Relaxed structures from a DFT study of the reaction GaCH3(g) → GaCH3* (adsorption of a growth species) on clean InP(001)-2×4 with mixed dimers

They can include metastable forms and reference structures, such as a clean host or a free molecule. Learned potentials proposed many of the starting structures, and made any amorphous part.

A slab (H24In50P50), relaxed in r2SCAN+rVV10 with the first 56 atoms held:
124
Lattice="16.6476 0 0 0 16.6476 0 0 0 27.5" pbc="T T F"
H 0.994 0 6
H 3.168 0 6
H 7.33 0 6
H 9.317 0 6
H 11.492 0 6
H 15.654 0 6
H 3.168 4.162 6
H 5.155 4.162 6
H 7.33 4.162 6
H 11.492 4.162 6
H 13.479 4.162 6
H 15.654 4.162 6
H 0.994 8.324 6
H 3.168 8.324 6
H 7.33 8.324 6
H 9.317 8.324 6
H 11.492 8.324 6
H 15.654 8.324 6
H 3.168 12.486 6
H 5.155 12.486 6
H 7.33 12.486 6
H 11.492 12.486 6
H 13.479 12.486 6
H 15.654 12.486 6
P 2.081 0 6.929
P 6.243 0 6.929
P 10.405 0 6.929
P 14.567 0 6.929
P 2.081 4.162 6.929
P 6.243 4.162 6.929
P 10.405 4.162 6.929
P 14.567 4.162 6.929
P 2.081 8.324 6.929
P 6.243 8.324 6.929
P 10.405 8.324 6.929
P 14.567 8.324 6.929
P 2.081 12.486 6.929
P 6.243 12.486 6.929
P 10.405 12.486 6.929
P 14.567 12.486 6.929
In 2.081 2.081 8.4
In 6.243 2.081 8.4
In 10.405 2.081 8.4
In 14.567 2.081 8.4
In 2.081 6.243 8.4
In 6.243 6.243 8.4
In 10.405 6.243 8.4
In 14.567 6.243 8.4
In 2.081 10.405 8.4
In 6.243 10.405 8.4
In 10.405 10.405 8.4
In 14.567 10.405 8.4
In 2.081 14.567 8.4
In 6.243 14.567 8.4
In 10.405 14.567 8.4
In 14.567 14.567 8.4
P 4.172 2.068 9.847
P 12.515 2.065 9.846
P 8.342 6.197 9.832
P 4.172 10.392 9.847
P 12.515 10.389 9.846
P 8.342 14.521 9.832
P 0.023 2.113 9.926
P 8.343 2.147 9.869
P 0.023 6.206 9.945
P 4.173 6.248 9.86
P 12.515 6.254 9.861
P 0.023 10.437 9.925
P 8.343 10.471 9.869
P 0.023 14.529 9.945
P 4.173 14.572 9.86
P 12.515 14.578 9.861
In 8.377 8.314 11.238
In 8.377 16.639 11.238
In 4.222 0.006 11.303
In 12.64 0.009 11.309
In 4.211 4.146 11.329
In 12.507 4.148 11.32
In 4.221 8.33 11.303
In 12.64 8.332 11.309
In 4.21 12.47 11.329
In 12.506 12.471 11.319
In 0.05 0.008 11.418
In 8.41 4.202 11.398
In 0.051 8.332 11.418
In 8.41 12.526 11.398
In 0.091 4.147 11.5
In 0.092 12.47 11.5
P 6.316 8.252 12.709
P 10.489 8.258 12.657
P 6.316 16.575 12.709
P 10.489 16.582 12.658
P 6.313 4.208 12.837
P 6.313 12.531 12.836
P 2.179 0.058 12.931
P 14.559 4.097 12.942
P 10.458 4.211 12.878
P 2.18 8.382 12.931
P 14.559 12.42 12.942
P 10.457 12.535 12.878
P 14.627 0.052 12.99
P 2.207 4.101 13.004
P 14.627 8.376 12.989
P 2.207 12.424 13.005
In 13.565 6.245 13.938
In 3.22 6.267 13.938
In 3.219 14.591 13.938
In 13.565 14.568 13.937
In 3.443 2.046 14.136
In 13.341 2.061 14.133
In 3.444 10.369 14.138
In 13.342 10.384 14.132
In 6.475 2.02 14.17
In 10.311 1.998 14.164
In 6.475 10.344 14.17
In 10.312 10.322 14.164
In 6.035 6.269 14.446
In 10.747 6.304 14.434
In 6.035 14.592 14.446
In 10.748 14.628 14.434
In 8.387 7.447 15.484
In 8.386 15.769 15.483
P 8.393 1.662 15.827
P 8.394 9.987 15.827

A slab (CGaH27In50P50), relaxed in r2SCAN+rVV10 with the first 56 atoms held:
129
Lattice="16.6476 0 0 0 16.6476 0 0 0 27.5" pbc="T T F"
H 0.994 0 6
H 3.168 0 6
H 7.33 0 6
H 9.317 0 6
H 11.492 0 6
H 15.654 0 6
H 3.168 4.162 6
H 5.155 4.162 6
H 7.33 4.162 6
H 11.492 4.162 6
H 13.479 4.162 6
H 15.654 4.162 6
H 0.994 8.324 6
H 3.168 8.324 6
H 7.33 8.324 6
H 9.317 8.324 6
H 11.492 8.324 6
H 15.654 8.324 6
H 3.168 12.486 6
H 5.155 12.486 6
H 7.33 12.486 6
H 11.492 12.486 6
H 13.479 12.486 6
H 15.654 12.486 6
P 2.081 0 6.929
P 6.243 0 6.929
P 10.405 0 6.929
P 14.567 0 6.929
P 2.081 4.162 6.929
P 6.243 4.162 6.929
P 10.405 4.162 6.929
P 14.567 4.162 6.929
P 2.081 8.324 6.929
P 6.243 8.324 6.929
P 10.405 8.324 6.929
P 14.567 8.324 6.929
P 2.081 12.486 6.929
P 6.243 12.486 6.929
P 10.405 12.486 6.929
P 14.567 12.486 6.929
In 2.081 2.081 8.4
In 6.243 2.081 8.4
In 10.405 2.081 8.4
In 14.567 2.081 8.4
In 2.081 6.243 8.4
In 6.243 6.243 8.4
In 10.405 6.243 8.4
In 14.567 6.243 8.4
In 2.081 10.405 8.4
In 6.243 10.405 8.4
In 10.405 10.405 8.4
In 14.567 10.405 8.4
In 2.081 14.567 8.4
In 6.243 14.567 8.4
In 10.405 14.567 8.4
In 14.567 14.567 8.4
P 4.169 2.069 9.838
P 12.517 2.07 9.839
P 8.343 6.216 9.84
P 8.341 14.529 9.816
P 4.165 14.586 9.842
P 12.521 14.595 9.843
P 0.023 2.13 9.934
P 8.343 2.127 9.85
P 4.178 6.271 9.868
P 12.509 6.274 9.868
P 0.023 10.417 9.938
P 4.177 10.359 9.863
P 12.51 10.359 9.862
P 8.344 10.451 9.874
P 0.023 14.533 9.94
P 0.023 6.211 9.957
In 8.377 16.633 11.239
In 4.216 0.011 11.296
In 12.648 0.017 11.302
In 4.181 4.154 11.306
In 12.536 4.156 11.301
In 8.376 8.315 11.286
In 4.179 12.477 11.28
In 12.537 12.482 11.271
In 0.049 0.015 11.411
In 8.411 4.182 11.352
In 4.266 8.316 11.374
In 12.598 8.318 11.376
In 8.41 12.528 11.36
In 0.088 4.161 11.531
In 0.05 8.32 11.47
In 0.089 12.468 11.481
P 10.496 16.577 12.643
P 6.285 12.588 12.743
P 6.31 16.567 12.697
P 6.306 4.171 12.763
P 10.464 4.177 12.813
P 6.369 8.258 12.833
P 10.439 8.264 12.78
P 10.485 12.593 12.787
P 2.177 0.062 12.926
P 14.566 12.436 12.924
P 14.628 0.06 12.987
P 2.225 4.139 13.021
P 14.54 4.139 12.964
P 2.21 8.328 12.984
P 14.596 8.327 13.04
P 2.198 12.437 12.986
In 3.216 14.596 13.927
In 13.565 14.577 13.928
In 3.366 6.243 14.048
In 6.455 2.014 14.147
In 10.32 1.992 14.143
In 3.438 2.067 14.103
In 13.343 2.084 14.107
In 13.416 6.226 14.053
In 3.409 10.38 14.092
In 10.381 10.442 14.133
In 13.377 10.397 14.092
In 6.402 10.464 14.134
In 6.289 6.176 14.439
In 10.485 6.219 14.438
In 6.027 14.581 14.428
In 10.751 14.622 14.415
In 8.382 15.738 15.441
P 8.395 10.911 15.733
P 8.389 1.629 15.784
Ga 8.386 5.983 16.126
In 8.37 8.561 16.442
H 8.447 3.844 17.524
C 8.418 4.904 17.775
H 7.523 5.108 18.363
H 9.298 5.159 18.364

A slab (CGaH27In50P50), relaxed in r2SCAN+rVV10 with the first 56 atoms held:
129
Lattice="16.6476 0 0 0 16.6476 0 0 0 27.5" pbc="T T F"
H 0.994 0 6
H 3.168 0 6
H 7.33 0 6
H 9.317 0 6
H 11.492 0 6
H 15.654 0 6
H 3.168 4.162 6
H 5.155 4.162 6
H 7.33 4.162 6
H 11.492 4.162 6
H 13.479 4.162 6
H 15.654 4.162 6
H 0.994 8.324 6
H 3.168 8.324 6
H 7.33 8.324 6
H 9.317 8.324 6
H 11.492 8.324 6
H 15.654 8.324 6
H 3.168 12.486 6
H 5.155 12.486 6
H 7.33 12.486 6
H 11.492 12.486 6
H 13.479 12.486 6
H 15.654 12.486 6
P 2.081 0 6.929
P 6.243 0 6.929
P 10.405 0 6.929
P 14.567 0 6.929
P 2.081 4.162 6.929
P 6.243 4.162 6.929
P 10.405 4.162 6.929
P 14.567 4.162 6.929
P 2.081 8.324 6.929
P 6.243 8.324 6.929
P 10.405 8.324 6.929
P 14.567 8.324 6.929
P 2.081 12.486 6.929
P 6.243 12.486 6.929
P 10.405 12.486 6.929
P 14.567 12.486 6.929
In 2.081 2.081 8.4
In 6.243 2.081 8.4
In 10.405 2.081 8.4
In 14.567 2.081 8.4
In 2.081 6.243 8.4
In 6.243 6.243 8.4
In 10.405 6.243 8.4
In 14.567 6.243 8.4
In 2.081 10.405 8.4
In 6.243 10.405 8.4
In 10.405 10.405 8.4
In 14.567 10.405 8.4
In 2.081 14.567 8.4
In 6.243 14.567 8.4
In 10.405 14.567 8.4
In 14.567 14.567 8.4
P 4.168 2.027 9.836
P 8.345 6.23 9.849
P 12.52 14.627 9.847
P 0.018 2.116 9.925
P 8.345 2.141 9.868
P 12.511 2.108 9.855
P 0.019 6.177 9.923
P 4.17 6.227 9.857
P 12.508 6.278 9.865
P 0.024 10.437 9.914
P 4.176 10.378 9.856
P 12.517 10.404 9.853
P 8.342 10.472 9.871
P 4.179 14.532 9.87
P 8.341 14.485 9.854
P 0.029 14.559 9.922
In 8.379 16.623 11.23
In 12.644 0.049 11.309
In 4.168 4.107 11.298
In 12.471 4.19 11.345
In 4.241 8.305 11.302
In 8.381 8.348 11.284
In 12.595 8.347 11.33
In 12.527 12.521 11.284
In 4.225 16.618 11.303
In 0.052 0.018 11.421
In 8.41 4.208 11.38
In 0.033 8.303 11.36
In 4.273 12.441 11.366
In 0.135 12.5 11.438
In 0.042 4.141 11.51
In 8.422 12.485 11.452
P 6.314 8.21 12.741
P 10.472 8.417 12.736
P 6.321 16.518 12.709
P 10.49 16.632 12.656
P 6.283 4.116 12.767
P 2.184 0.033 12.929
P 10.419 4.288 12.92
P 2.139 8.325 12.872
P 14.651 8.318 12.947
P 6.344 12.41 12.94
P 14.633 12.523 12.862
P 10.518 12.565 12.859
P 14.631 0.093 12.988
P 2.17 4.062 12.984
P 14.517 4.143 12.969
P 2.201 12.449 12.975
In 3.166 6.225 13.909
In 13.583 14.609 13.943
In 13.485 6.271 14.018
In 3.283 10.341 14.042
In 13.589 10.436 13.955
In 3.237 14.585 13.964
In 3.433 2.028 14.121
In 13.326 2.089 14.132
In 6.457 1.97 14.157
In 10.293 2.045 14.167
In 6.17 10.21 14.339
In 10.761 10.466 14.322
In 5.968 6.135 14.357
In 10.616 6.453 14.445
In 10.758 14.652 14.399
In 6.061 14.537 14.456
In 8.396 15.766 15.475
In 8.137 7.311 15.635
P 8.375 1.657 15.822
P 7.241 9.547 16.55
Ga 9.439 10.204 16.539
H 11.324 10.064 18.299
C 10.262 10.305 18.325
H 10.155 11.33 18.692
H 9.75 9.644 19.026

A slab (CGaH27In50P50), relaxed in r2SCAN+rVV10 with the first 56 atoms held:
129
Lattice="16.6476 0 0 0 16.6476 0 0 0 27.5" pbc="T T F"
H 0.994 0 6
H 3.168 0 6
H 7.33 0 6
H 9.317 0 6
H 11.492 0 6
H 15.654 0 6
H 3.168 4.162 6
H 5.155 4.162 6
H 7.33 4.162 6
H 11.492 4.162 6
H 13.479 4.162 6
H 15.654 4.162 6
H 0.994 8.324 6
H 3.168 8.324 6
H 7.33 8.324 6
H 9.317 8.324 6
H 11.492 8.324 6
H 15.654 8.324 6
H 3.168 12.486 6
H 5.155 12.486 6
H 7.33 12.486 6
H 11.492 12.486 6
H 13.479 12.486 6
H 15.654 12.486 6
P 2.081 0 6.929
P 6.243 0 6.929
P 10.405 0 6.929
P 14.567 0 6.929
P 2.081 4.162 6.929
P 6.243 4.162 6.929
P 10.405 4.162 6.929
P 14.567 4.162 6.929
P 2.081 8.324 6.929
P 6.243 8.324 6.929
P 10.405 8.324 6.929
P 14.567 8.324 6.929
P 2.081 12.486 6.929
P 6.243 12.486 6.929
P 10.405 12.486 6.929
P 14.567 12.486 6.929
In 2.081 2.081 8.4
In 6.243 2.081 8.4
In 10.405 2.081 8.4
In 14.567 2.081 8.4
In 2.081 6.243 8.4
In 6.243 6.243 8.4
In 10.405 6.243 8.4
In 14.567 6.243 8.4
In 2.081 10.405 8.4
In 6.243 10.405 8.4
In 10.405 10.405 8.4
In 14.567 10.405 8.4
In 2.081 14.567 8.4
In 6.243 14.567 8.4
In 10.405 14.567 8.4
In 14.567 14.567 8.4
P 4.168 2.061 9.836
P 12.517 2.063 9.837
P 8.342 6.217 9.841
P 8.342 14.523 9.823
P 4.167 14.579 9.848
P 12.519 14.591 9.848
P 0.022 2.116 9.926
P 8.343 2.134 9.856
P 4.178 6.271 9.874
P 12.51 6.275 9.872
P 0.023 10.428 9.932
P 4.176 10.375 9.856
P 12.512 10.376 9.855
P 8.344 10.455 9.876
P 0.023 14.529 9.942
P 0.023 6.209 9.95
In 8.377 16.634 11.238
In 4.219 0.006 11.3
In 12.646 0.014 11.307
In 4.184 4.142 11.3
In 12.53 4.148 11.297
In 8.378 8.317 11.285
In 4.19 12.476 11.3
In 12.528 12.483 11.288
In 0.048 0.008 11.415
In 8.41 4.191 11.362
In 0.05 8.328 11.444
In 4.266 8.337 11.358
In 12.603 8.34 11.359
In 8.409 12.526 11.38
In 0.084 4.149 11.503
In 0.092 12.469 11.493
P 10.492 16.573 12.65
P 6.314 16.561 12.703
P 6.299 4.157 12.768
P 10.467 4.168 12.819
P 6.36 8.262 12.821
P 10.452 8.277 12.762
P 6.291 12.557 12.779
P 10.481 12.567 12.818
P 2.178 0.056 12.927
P 14.555 4.109 12.944
P 14.563 12.432 12.931
P 14.627 0.055 12.989
P 2.203 4.105 12.999
P 2.196 8.369 12.959
P 14.611 8.362 13.018
P 2.203 12.43 12.996
In 3.219 14.591 13.935
In 13.559 14.573 13.938
In 3.249 6.248 13.962
In 13.516 6.231 13.976
In 10.308 1.987 14.147
In 3.441 2.052 14.116
In 13.339 2.071 14.118
In 3.44 10.387 14.132
In 13.356 10.406 14.121
In 6.466 2.007 14.152
In 6.471 10.424 14.18
In 10.335 10.409 14.177
In 6.089 6.164 14.409
In 10.662 6.218 14.406
In 6.036 14.574 14.438
In 10.738 14.615 14.424
In 8.379 15.76 15.465
P 8.388 1.663 15.811
P 8.404 10.912 15.787
In 8.361 6.842 15.896
Ga 8.442 9.068 17.217
C 8.588 9.547 19.118
H 9.448 10.206 19.255
H 7.695 10.108 19.404
H 8.688 8.68 19.77

A slab (CGaH27In50P50), relaxed in r2SCAN+rVV10 with the first 56 atoms held:
129
Lattice="16.6476 0 0 0 16.6476 0 0 0 27.5" pbc="T T F"
H 0.994 0 6
H 3.168 0 6
H 7.33 0 6
H 9.317 0 6
H 11.492 0 6
H 15.654 0 6
H 3.168 4.162 6
H 5.155 4.162 6
H 7.33 4.162 6
H 11.492 4.162 6
H 13.479 4.162 6
H 15.654 4.162 6
H 0.994 8.324 6
H 3.168 8.324 6
H 7.33 8.324 6
H 9.317 8.324 6
H 11.492 8.324 6
H 15.654 8.324 6
H 3.168 12.486 6
H 5.155 12.486 6
H 7.33 12.486 6
H 11.492 12.486 6
H 13.479 12.486 6
H 15.654 12.486 6
P 2.081 0 6.929
P 6.243 0 6.929
P 10.405 0 6.929
P 14.567 0 6.929
P 2.081 4.162 6.929
P 6.243 4.162 6.929
P 10.405 4.162 6.929
P 14.567 4.162 6.929
P 2.081 8.324 6.929
P 6.243 8.324 6.929
P 10.405 8.324 6.929
P 14.567 8.324 6.929
P 2.081 12.486 6.929
P 6.243 12.486 6.929
P 10.405 12.486 6.929
P 14.567 12.486 6.929
In 2.081 2.081 8.4
In 6.243 2.081 8.4
In 10.405 2.081 8.4
In 14.567 2.081 8.4
In 2.081 6.243 8.4
In 6.243 6.243 8.4
In 10.405 6.243 8.4
In 14.567 6.243 8.4
In 2.081 10.405 8.4
In 6.243 10.405 8.4
In 10.405 10.405 8.4
In 14.567 10.405 8.4
In 2.081 14.567 8.4
In 6.243 14.567 8.4
In 10.405 14.567 8.4
In 14.567 14.567 8.4
P 4.172 2.059 9.845
P 8.344 6.21 9.839
P 4.172 10.39 9.847
P 12.513 10.393 9.842
P 8.344 14.506 9.843
P 0.021 2.115 9.926
P 8.346 2.147 9.874
P 12.513 2.077 9.852
P 0.025 6.178 9.924
P 4.169 6.236 9.854
P 12.51 6.288 9.878
P 0.026 10.439 9.911
P 8.344 10.47 9.872
P 0.03 14.56 9.923
P 4.172 14.571 9.857
P 12.514 14.558 9.878
In 8.38 16.631 11.237
In 4.225 0.001 11.304
In 12.638 0.007 11.302
In 4.204 4.135 11.322
In 12.494 4.172 11.32
In 4.229 8.318 11.29
In 8.385 8.326 11.263
In 12.591 8.379 11.349
In 4.232 12.473 11.324
In 0.053 0.018 11.424
In 8.415 4.21 11.398
In 0.075 8.305 11.354
In 12.475 12.437 11.352
In 0.143 12.501 11.436
In 8.428 12.508 11.423
In 0.077 4.14 11.508
P 6.305 8.233 12.708
P 10.464 8.343 12.728
P 6.319 16.561 12.712
P 10.493 16.584 12.664
P 6.307 4.188 12.825
P 6.313 12.506 12.844
P 14.622 12.504 12.845
P 2.183 0.053 12.931
P 14.543 4.12 12.947
P 10.455 4.236 12.901
P 14.667 8.319 12.904
P 2.163 8.356 12.896
P 10.456 12.469 12.938
P 14.626 0.066 12.985
P 2.196 4.089 12.998
P 2.204 12.445 12.982
In 3.199 6.254 13.928
In 3.228 14.594 13.947
In 13.542 6.256 13.987
In 13.581 14.589 13.966
In 3.444 2.043 14.131
In 13.341 2.075 14.12
In 3.37 10.362 14.075
In 6.479 2.008 14.165
In 10.314 2.006 14.168
In 6.327 10.313 14.2
In 14.226 10.429 14.29
In 6.008 6.239 14.428
In 10.68 6.36 14.448
In 10.201 10.323 14.373
In 6.048 14.569 14.444
In 10.734 14.603 14.415
In 8.287 7.466 15.525
In 8.39 15.765 15.482
P 8.394 1.657 15.829
P 8.153 9.982 15.909
Ga 12.275 10.265 16.034
C 12.44 10.13 17.984
H 12.633 9.084 18.238
H 13.266 10.73 18.364
H 11.509 10.432 18.462

A slab (CGaH27In50P50), relaxed in r2SCAN+rVV10 with the first 56 atoms held:
129
Lattice="16.6476 0 0 0 16.6476 0 0 0 27.5" pbc="T T F"
H 0.994 0 6
H 3.168 0 6
H 7.33 0 6
H 9.317 0 6
H 11.492 0 6
H 15.654 0 6
H 3.168 4.162 6
H 5.155 4.162 6
H 7.33 4.162 6
H 11.492 4.162 6
H 13.479 4.162 6
H 15.654 4.162 6
H 0.994 8.324 6
H 3.168 8.324 6
H 7.33 8.324 6
H 9.317 8.324 6
H 11.492 8.324 6
H 15.654 8.324 6
H 3.168 12.486 6
H 5.155 12.486 6
H 7.33 12.486 6
H 11.492 12.486 6
H 13.479 12.486 6
H 15.654 12.486 6
P 2.081 0 6.929
P 6.243 0 6.929
P 10.405 0 6.929
P 14.567 0 6.929
P 2.081 4.162 6.929
P 6.243 4.162 6.929
P 10.405 4.162 6.929
P 14.567 4.162 6.929
P 2.081 8.324 6.929
P 6.243 8.324 6.929
P 10.405 8.324 6.929
P 14.567 8.324 6.929
P 2.081 12.486 6.929
P 6.243 12.486 6.929
P 10.405 12.486 6.929
P 14.567 12.486 6.929
In 2.081 2.081 8.4
In 6.243 2.081 8.4
In 10.405 2.081 8.4
In 14.567 2.081 8.4
In 2.081 6.243 8.4
In 6.243 6.243 8.4
In 10.405 6.243 8.4
In 14.567 6.243 8.4
In 2.081 10.405 8.4
In 6.243 10.405 8.4
In 10.405 10.405 8.4
In 14.567 10.405 8.4
In 2.081 14.567 8.4
In 6.243 14.567 8.4
In 10.405 14.567 8.4
In 14.567 14.567 8.4
P 8.342 6.224 9.825
P 4.171 10.362 9.845
P 12.514 10.367 9.847
P 8.342 14.546 9.829
P 4.176 2.013 9.856
P 12.51 2.018 9.857
P 0.023 2.091 9.936
P 8.343 2.091 9.865
P 0.022 6.217 9.943
P 4.17 6.295 9.856
P 12.516 6.304 9.857
P 0.022 10.45 9.933
P 8.345 10.409 9.866
P 4.172 14.616 9.852
P 12.514 14.621 9.851
P 0.023 14.538 9.953
In 4.15 4.149 11.23
In 12.562 4.156 11.224
In 4.126 12.485 11.246
In 12.59 12.491 11.242
In 8.411 4.179 11.305
In 8.379 8.288 11.317
In 8.41 12.499 11.315
In 8.377 16.62 11.31
In 0.048 8.344 11.429
In 4.277 8.342 11.374
In 12.587 8.349 11.379
In 4.286 16.633 11.397
In 12.584 16.638 11.397
In 0.089 4.145 11.467
In 0.084 12.487 11.519
In 0.048 16.642 11.474
P 6.255 12.543 12.64
P 6.264 4.248 12.65
P 10.504 4.259 12.704
P 10.514 12.557 12.693
P 10.447 8.284 12.809
P 10.424 16.57 12.83
P 14.57 4.104 12.903
P 6.36 8.274 12.855
P 14.549 12.471 12.944
P 6.389 16.561 12.888
P 2.216 0.002 12.99
P 2.194 4.104 12.966
P 2.186 8.394 12.95
P 14.62 8.396 13.01
P 2.211 12.466 12.999
P 14.59 16.646 13.048
In 13.591 6.239 13.92
In 3.197 6.255 13.919
In 3.369 14.55 14.039
In 3.414 2.06 14.084
In 10.381 2.147 14.118
In 13.375 2.077 14.084
In 6.404 2.172 14.118
In 3.446 10.426 14.113
In 13.335 10.448 14.12
In 6.477 10.486 14.134
In 10.292 10.471 14.133
In 13.398 14.535 14.053
In 6.002 6.207 14.421
In 10.786 6.251 14.432
In 6.288 14.409 14.459
In 10.455 14.465 14.463
In 8.402 5.138 15.441
P 8.394 2.561 15.738
P 8.386 10.838 15.772
Ga 8.373 13.219 15.961
In 8.328 16.309 16.147
C 8.408 13.538 17.937
H 9.339 13.106 18.307
H 8.334 14.561 18.31
H 7.576 12.966 18.352

A slab (CGaH27In50P50), relaxed in r2SCAN+rVV10 with the first 56 atoms held:
129
Lattice="16.6476 0 0 0 16.6476 0 0 0 27.5" pbc="T T F"
H 0.994 0 6
H 3.168 0 6
H 7.33 0 6
H 9.317 0 6
H 11.492 0 6
H 15.654 0 6
H 3.168 4.162 6
H 5.155 4.162 6
H 7.33 4.162 6
H 11.492 4.162 6
H 13.479 4.162 6
H 15.654 4.162 6
H 0.994 8.324 6
H 3.168 8.324 6
H 7.33 8.324 6
H 9.317 8.324 6
H 11.492 8.324 6
H 15.654 8.324 6
H 3.168 12.486 6
H 5.155 12.486 6
H 7.33 12.486 6
H 11.492 12.486 6
H 13.479 12.486 6
H 15.654 12.486 6
P 2.081 0 6.929
P 6.243 0 6.929
P 10.405 0 6.929
P 14.567 0 6.929
P 2.081 4.162 6.929
P 6.243 4.162 6.929
P 10.405 4.162 6.929
P 14.567 4.162 6.929
P 2.081 8.324 6.929
P 6.243 8.324 6.929
P 10.405 8.324 6.929
P 14.567 8.324 6.929
P 2.081 12.486 6.929
P 6.243 12.486 6.929
P 10.405 12.486 6.929
P 14.567 12.486 6.929
In 2.081 2.081 8.4
In 6.243 2.081 8.4
In 10.405 2.081 8.4
In 14.567 2.081 8.4
In 2.081 6.243 8.4
In 6.243 6.243 8.4
In 10.405 6.243 8.4
In 14.567 6.243 8.4
In 2.081 10.405 8.4
In 6.243 10.405 8.4
In 10.405 10.405 8.4
In 14.567 10.405 8.4
In 2.081 14.567 8.4
In 6.243 14.567 8.4
In 10.405 14.567 8.4
In 14.567 14.567 8.4
P 4.174 2.048 9.835
P 12.511 2.083 9.839
P 8.34 6.213 9.839
P 8.34 14.534 9.831
P 0.019 2.087 9.901
P 8.34 2.172 9.883
P 4.182 6.248 9.855
P 12.507 6.266 9.851
P 4.188 10.342 9.873
P 8.339 10.441 9.896
P 12.509 10.381 9.852
P 0.021 10.456 9.911
P 0.024 14.532 9.941
P 4.171 14.557 9.856
P 12.519 14.603 9.851
P 0.022 6.211 9.953
In 8.375 0.008 11.243
In 12.643 0.034 11.304
In 4.186 4.138 11.291
In 12.517 4.173 11.311
In 8.38 8.285 11.3
In 12.658 8.314 11.323
In 4.205 12.448 11.315
In 12.527 12.491 11.284
In 4.219 16.64 11.299
In 0.045 0.003 11.417
In 8.396 4.239 11.417
In 4.262 8.276 11.366
In 0.055 8.37 11.414
In 8.403 12.527 11.381
In 0.064 4.103 11.468
In 0.101 12.479 11.492
P 10.509 8.31 12.719
P 6.31 16.567 12.709
P 10.493 16.617 12.654
P 6.271 4.198 12.843
P 6.306 12.537 12.818
P 10.473 12.628 12.818
P 2.176 0.044 12.924
P 2.194 4.085 12.91
P 14.545 4.122 12.89
P 10.47 4.226 12.873
P 6.359 8.167 12.896
P 2.192 8.387 12.893
P 14.569 12.462 12.923
P 14.627 0.073 12.987
P 14.616 8.392 12.953
P 2.208 12.426 12.999
In 3.219 14.586 13.936
In 13.566 14.596 13.934
In 3.382 2.066 14.108
In 13.372 2.11 14.114
In 5.157 6.172 14.145
In 3.41 10.367 14.139
In 13.411 10.41 14.08
In 6.406 2.004 14.185
In 10.333 2.018 14.178
In 6.46 10.384 14.189
In 10.427 10.482 14.155
In 11.258 6.253 14.287
In 2.18 6.26 14.376
In 14.23 6.268 14.396
In 6.032 14.587 14.449
In 10.755 14.675 14.432
In 8.921 7.698 15.262
In 8.379 15.784 15.468
Ga 16.516 5.571 15.601
P 8.373 1.675 15.809
P 8.453 10.16 15.787
H 0.032 3.092 16.04
C 16.624 3.944 16.725
H 0.871 3.935 17.349
H 15.74 3.82 17.353

A slab (CGaH27In50P50), relaxed in r2SCAN+rVV10 with the first 56 atoms held:
129
Lattice="16.6476 0 0 0 16.6476 0 0 0 27.5" pbc="T T F"
H 0.994 0 6
H 3.168 0 6
H 7.33 0 6
H 9.317 0 6
H 11.492 0 6
H 15.654 0 6
H 3.168 4.162 6
H 5.155 4.162 6
H 7.33 4.162 6
H 11.492 4.162 6
H 13.479 4.162 6
H 15.654 4.162 6
H 0.994 8.324 6
H 3.168 8.324 6
H 7.33 8.324 6
H 9.317 8.324 6
H 11.492 8.324 6
H 15.654 8.324 6
H 3.168 12.486 6
H 5.155 12.486 6
H 7.33 12.486 6
H 11.492 12.486 6
H 13.479 12.486 6
H 15.654 12.486 6
P 2.081 0 6.929
P 6.243 0 6.929
P 10.405 0 6.929
P 14.567 0 6.929
P 2.081 4.162 6.929
P 6.243 4.162 6.929
P 10.405 4.162 6.929
P 14.567 4.162 6.929
P 2.081 8.324 6.929
P 6.243 8.324 6.929
P 10.405 8.324 6.929
P 14.567 8.324 6.929
P 2.081 12.486 6.929
P 6.243 12.486 6.929
P 10.405 12.486 6.929
P 14.567 12.486 6.929
In 2.081 2.081 8.4
In 6.243 2.081 8.4
In 10.405 2.081 8.4
In 14.567 2.081 8.4
In 2.081 6.243 8.4
In 6.243 6.243 8.4
In 10.405 6.243 8.4
In 14.567 6.243 8.4
In 2.081 10.405 8.4
In 6.243 10.405 8.4
In 10.405 10.405 8.4
In 14.567 10.405 8.4
In 2.081 14.567 8.4
In 6.243 14.567 8.4
In 10.405 14.567 8.4
In 14.567 14.567 8.4
P 4.173 2.072 9.847
P 12.514 2.068 9.846
P 8.342 6.206 9.837
P 4.171 10.389 9.849
P 12.516 10.385 9.85
P 8.342 14.516 9.834
P 0.023 2.119 9.928
P 8.344 2.14 9.865
P 0.023 6.205 9.946
P 4.171 6.251 9.856
P 12.516 6.256 9.857
P 0.022 10.431 9.926
P 8.344 10.46 9.872
P 0.023 14.533 9.943
P 4.171 14.578 9.857
P 12.516 14.584 9.858
In 8.377 16.635 11.24
In 4.224 0.011 11.303
In 12.64 0.014 11.309
In 4.206 4.153 11.325
In 12.514 4.153 11.316
In 4.215 8.325 11.308
In 8.376 8.316 11.268
In 12.647 8.326 11.313
In 4.213 12.476 11.317
In 12.503 12.477 11.31
In 0.049 0.012 11.417
In 8.411 4.197 11.384
In 0.051 8.327 11.425
In 8.41 12.514 11.396
In 0.092 4.151 11.512
In 0.09 12.47 11.487
P 6.304 8.25 12.716
P 10.501 8.253 12.663
P 6.316 16.576 12.712
P 10.49 16.582 12.66
P 6.314 4.206 12.822
P 6.309 12.54 12.828
P 2.18 0.06 12.929
P 14.554 4.115 12.948
P 10.458 4.206 12.864
P 2.176 8.344 12.94
P 14.564 12.436 12.932
P 10.46 12.539 12.872
P 14.627 0.055 12.99
P 2.214 4.12 13.009
P 14.631 8.342 12.998
P 2.201 12.439 12.994
In 3.22 14.598 13.941
In 13.563 14.577 13.943
In 13.506 6.235 13.987
In 3.285 6.257 13.99
In 3.44 2.059 14.116
In 13.344 2.075 14.119
In 3.386 10.362 14.081
In 13.399 10.379 14.082
In 6.467 2.026 14.169
In 10.314 2.002 14.163
In 6.358 10.349 14.158
In 10.426 10.322 14.152
In 6.143 6.277 14.425
In 10.65 6.309 14.412
In 6.036 14.592 14.448
In 10.744 14.626 14.435
In 8.384 15.776 15.475
P 8.392 9.877 15.636
P 8.392 1.667 15.825
In 8.4 7.086 15.904
Ga 8.355 8.78 17.823
H 7.361 10.6 19.273
C 8.241 9.963 19.383
H 9.123 10.605 19.397
H 8.178 9.407 20.318
